Relaxed structures from a DFT study of the reaction H(g) + CH3* → CH4(g) (abstraction by a radical) at a surface Si atom on otherwise H-covered 4H-SiC(11-20)

They can include metastable forms and reference structures, such as a clean host or a free molecule. Learned potentials proposed many of the starting structures, and made any amorphous part.

A slab (C41H34Si40), relaxed in r2SCAN+rVV10 with the first 32 atoms held:
115
Lattice="10.6518 0 0 0 10.0684 0 0 0 22.5" pbc="T T F"
H 0.185 2.021 6
H 5.511 2.021 6
H 3.736 4.538 6
H 9.062 4.538 6
H 1.59 7.055 6
H 6.916 7.055 6
H 3.365 9.572 6
H 8.691 9.572 6
H 3.172 2.25 6.335
H 8.498 2.25 6.335
H 1.397 4.767 6.335
H 6.723 4.767 6.335
H 3.929 7.284 6.335
H 9.255 7.284 6.335
H 0.379 9.801 6.335
H 5.704 9.801 6.335
Si 2.663 0 7.217
Si 7.989 0 7.217
C 2.663 1.89 7.217
C 7.989 1.89 7.217
Si 0.888 2.517 7.217
Si 6.213 2.517 7.217
C 0.888 4.407 7.217
C 6.213 4.407 7.217
Si 4.438 5.034 7.217
Si 9.764 5.034 7.217
C 4.438 6.924 7.217
C 9.764 6.924 7.217
Si 0.888 7.551 7.217
Si 6.213 7.551 7.217
C 0.888 9.441 7.217
C 6.213 9.441 7.217
Si 5.316 0.004 8.738
Si 10.643 0.004 8.738
C 5.324 1.895 8.742
C 10.651 1.895 8.743
Si 3.555 2.522 8.74
Si 8.88 2.521 8.738
C 8.88 4.402 8.744
Si 1.785 5.038 8.74
Si 7.109 5.038 8.738
C 1.777 6.928 8.742
C 7.102 6.929 8.742
Si 3.546 7.554 8.738
Si 8.872 7.555 8.738
C 3.546 9.436 8.744
C 8.872 9.436 8.744
C 3.556 4.403 8.753
Si 2.658 0.005 10.277
Si 7.982 0.002 10.277
C 2.665 1.898 10.276
C 7.987 1.895 10.272
Si 0.891 2.52 10.277
Si 6.214 2.52 10.276
C 0.895 4.406 10.276
C 6.215 4.406 10.273
Si 4.441 5.037 10.295
Si 9.772 5.037 10.276
C 4.437 6.928 10.273
C 9.765 6.929 10.273
Si 0.886 7.553 10.277
Si 6.21 7.554 10.276
C 0.884 9.44 10.272
C 6.208 9.44 10.273
Si 5.318 0.005 11.809
Si 10.643 0.001 11.806
C 5.322 1.893 11.813
C 10.647 1.889 11.81
Si 3.555 2.525 11.816
Si 8.88 2.524 11.805
C 8.877 4.404 11.808
Si 1.783 5.037 11.817
Si 7.109 5.038 11.805
C 1.779 6.925 11.814
C 7.107 6.927 11.809
Si 3.548 7.559 11.805
Si 8.872 7.557 11.806
C 3.548 9.44 11.812
C 8.874 9.439 11.813
C 3.554 4.407 11.855
Si 2.652 0.007 13.333
Si 7.985 0.018 13.337
C 2.635 1.877 13.313
C 7.974 1.89 13.315
Si 0.885 2.52 13.332
Si 6.224 2.53 13.329
C 0.848 4.381 13.307
C 6.2 4.391 13.306
Si 9.759 5.047 13.332
C 4.464 6.937 13.304
C 9.779 6.919 13.315
Si 0.878 7.557 13.332
Si 6.212 7.565 13.327
C 0.908 9.417 13.31
C 6.242 9.426 13.31
Si 4.457 5.065 13.391
H 3.143 2.23 14.214
H 8.482 2.263 14.212
H 1.345 4.728 14.218
H 6.73 4.729 14.207
H 3.961 7.318 14.201
H 9.271 7.291 14.213
H 0.395 9.766 14.216
H 5.726 9.769 14.217
H 0.199 2.052 14.574
H 5.538 2.052 14.568
H 9.074 4.584 14.575
H 1.564 7.091 14.575
H 6.895 7.092 14.57
H 3.34 9.616 14.576
H 8.672 9.622 14.578
C 3.837 4.697 15.128
H 3.799 3.647 15.412
H 2.88 5.164 15.361
H 4.582 5.175 15.775

A slab (C41H34Si40), relaxed in r2SCAN+rVV10 with the first 32 atoms held:
115
Lattice="10.6518 0 0 0 10.0684 0 0 0 22.5" pbc="T T F"
H 0.185 2.021 6
H 5.511 2.021 6
H 3.736 4.538 6
H 9.062 4.538 6
H 1.59 7.055 6
H 6.916 7.055 6
H 3.365 9.572 6
H 8.691 9.572 6
H 3.172 2.25 6.335
H 8.498 2.25 6.335
H 1.397 4.767 6.335
H 6.723 4.767 6.335
H 3.929 7.284 6.335
H 9.255 7.284 6.335
H 0.379 9.801 6.335
H 5.704 9.801 6.335
Si 2.663 0 7.217
Si 7.989 0 7.217
C 2.663 1.89 7.217
C 7.989 1.89 7.217
Si 0.888 2.517 7.217
Si 6.213 2.517 7.217
C 0.888 4.407 7.217
C 6.213 4.407 7.217
Si 4.438 5.034 7.217
Si 9.764 5.034 7.217
C 4.438 6.924 7.217
C 9.764 6.924 7.217
Si 0.888 7.551 7.217
Si 6.213 7.551 7.217
C 0.888 9.441 7.217
C 6.213 9.441 7.217
Si 5.316 0.004 8.738
Si 10.643 0.004 8.738
C 5.324 1.895 8.742
C 10.651 1.895 8.743
Si 3.555 2.522 8.74
Si 8.88 2.521 8.738
C 8.88 4.402 8.744
Si 1.785 5.038 8.74
Si 7.109 5.038 8.738
C 1.777 6.929 8.742
C 7.102 6.929 8.742
Si 3.546 7.554 8.738
Si 8.873 7.555 8.738
C 3.546 9.436 8.744
C 8.872 9.436 8.744
C 3.556 4.403 8.753
Si 2.658 0.005 10.277
Si 7.982 0.003 10.277
C 2.665 1.898 10.276
C 7.988 1.895 10.273
Si 0.891 2.52 10.277
Si 6.215 2.52 10.276
C 0.895 4.406 10.276
C 6.216 4.406 10.273
Si 4.442 5.037 10.295
Si 9.771 5.037 10.277
C 4.437 6.928 10.273
C 9.765 6.929 10.273
Si 0.886 7.553 10.277
Si 6.21 7.554 10.276
C 0.884 9.44 10.272
C 6.208 9.441 10.273
Si 5.318 0.005 11.809
Si 10.643 0.001 11.806
C 5.322 1.894 11.814
C 10.646 1.889 11.81
Si 3.554 2.525 11.815
Si 8.88 2.524 11.805
C 8.877 4.404 11.809
Si 1.783 5.036 11.817
Si 7.109 5.038 11.805
C 1.779 6.925 11.815
C 7.107 6.927 11.809
Si 3.549 7.559 11.805
Si 8.872 7.557 11.806
C 3.548 9.439 11.811
C 8.874 9.439 11.813
C 3.554 4.407 11.855
Si 2.651 0.006 13.331
Si 7.985 0.019 13.337
C 2.635 1.875 13.311
C 7.974 1.89 13.316
Si 0.886 2.52 13.332
Si 6.223 2.53 13.329
C 0.849 4.381 13.309
C 6.199 4.392 13.307
Si 9.76 5.047 13.333
C 4.466 6.937 13.304
C 9.778 6.919 13.316
Si 0.878 7.557 13.331
Si 6.213 7.566 13.326
C 0.907 9.417 13.309
C 6.242 9.427 13.31
Si 4.456 5.065 13.39
H 3.146 2.225 14.211
H 8.482 2.263 14.213
H 1.349 4.727 14.22
H 6.729 4.729 14.207
H 3.963 7.319 14.202
H 9.271 7.291 14.213
H 0.395 9.766 14.216
H 5.726 9.769 14.217
H 0.199 2.051 14.574
H 5.536 2.054 14.569
H 9.073 4.585 14.575
H 1.563 7.092 14.575
H 6.897 7.094 14.57
H 3.338 9.617 14.575
H 8.671 9.623 14.578
C 3.82 4.704 15.123
H 3.696 3.657 15.391
H 2.899 5.241 15.356
H 4.594 5.113 15.783

A slab (C40H31Si40, net moment 1 μB), relaxed in r2SCAN+rVV10 with the first 32 atoms held:
111
Lattice="10.6518 0 0 0 10.0684 0 0 0 22.5" pbc="T T F"
H 0.185 2.021 6
H 5.511 2.021 6
H 3.736 4.538 6
H 9.062 4.538 6
H 1.59 7.055 6
H 6.916 7.055 6
H 3.365 9.572 6
H 8.691 9.572 6
H 3.172 2.25 6.335
H 8.498 2.25 6.335
H 1.397 4.767 6.335
H 6.723 4.767 6.335
H 3.929 7.284 6.335
H 9.255 7.284 6.335
H 0.379 9.801 6.335
H 5.704 9.801 6.335
Si 2.663 0 7.217
Si 7.989 0 7.217
C 2.663 1.89 7.217
C 7.989 1.89 7.217
Si 0.888 2.517 7.217
Si 6.213 2.517 7.217
C 0.888 4.407 7.217
C 6.213 4.407 7.217
Si 4.438 5.034 7.217
Si 9.764 5.034 7.217
C 4.438 6.924 7.217
C 9.764 6.924 7.217
Si 0.888 7.551 7.217
Si 6.213 7.551 7.217
C 0.888 9.441 7.217
C 6.213 9.441 7.217
Si 5.317 0.004 8.739
Si 10.643 0.004 8.739
C 5.325 1.895 8.743
C 10.65 1.895 8.743
Si 3.555 2.521 8.738
Si 8.88 2.521 8.739
C 3.555 4.402 8.743
C 8.88 4.402 8.745
Si 1.785 5.038 8.738
Si 7.11 5.038 8.739
C 1.776 6.929 8.743
C 7.102 6.929 8.743
Si 3.546 7.556 8.739
Si 8.872 7.555 8.739
C 3.546 9.436 8.745
C 8.872 9.436 8.745
Si 2.657 0.003 10.279
Si 7.984 0.003 10.279
C 2.664 1.895 10.274
C 7.99 1.895 10.275
Si 0.89 2.52 10.277
Si 6.216 2.519 10.279
C 0.892 4.406 10.273
C 6.218 4.406 10.276
Si 4.445 5.039 10.276
Si 9.769 5.037 10.278
C 4.437 6.929 10.275
C 9.763 6.929 10.275
Si 0.885 7.554 10.278
Si 6.21 7.554 10.279
C 0.883 9.44 10.274
C 6.209 9.441 10.275
Si 5.318 0.003 11.812
Si 10.645 0.004 11.811
C 5.323 1.893 11.816
C 10.649 1.893 11.814
Si 3.554 2.523 11.809
Si 8.881 2.524 11.81
C 3.549 4.403 11.807
C 8.88 4.405 11.818
Si 1.781 5.037 11.809
Si 7.108 5.038 11.812
C 1.778 6.926 11.814
C 7.104 6.925 11.815
Si 3.545 7.558 11.809
Si 8.872 7.557 11.811
C 3.548 9.44 11.817
C 8.875 9.439 11.816
Si 2.657 0.018 13.342
Si 7.984 0.015 13.34
C 2.645 1.89 13.319
C 7.972 1.887 13.319
Si 0.893 2.526 13.335
Si 6.219 2.521 13.339
C 0.866 4.388 13.313
C 6.192 4.384 13.321
Si 4.444 5.052 13.33
Si 9.773 5.051 13.342
C 4.454 6.929 13.323
C 9.783 6.923 13.32
Si 0.883 7.561 13.336
Si 6.21 7.559 13.337
C 0.912 9.423 13.313
C 6.239 9.422 13.314
H 3.155 2.272 14.213
H 8.479 2.258 14.217
H 1.392 4.734 14.215
H 6.708 4.732 14.225
H 3.949 7.317 14.216
H 9.275 7.294 14.218
H 0.397 9.769 14.219
H 5.725 9.768 14.221
H 5.532 2.049 14.578
H 0.203 2.057 14.574
H 9.085 4.586 14.582
H 1.572 7.093 14.576
H 6.898 7.088 14.576
H 3.344 9.622 14.582
H 8.67 9.619 14.581
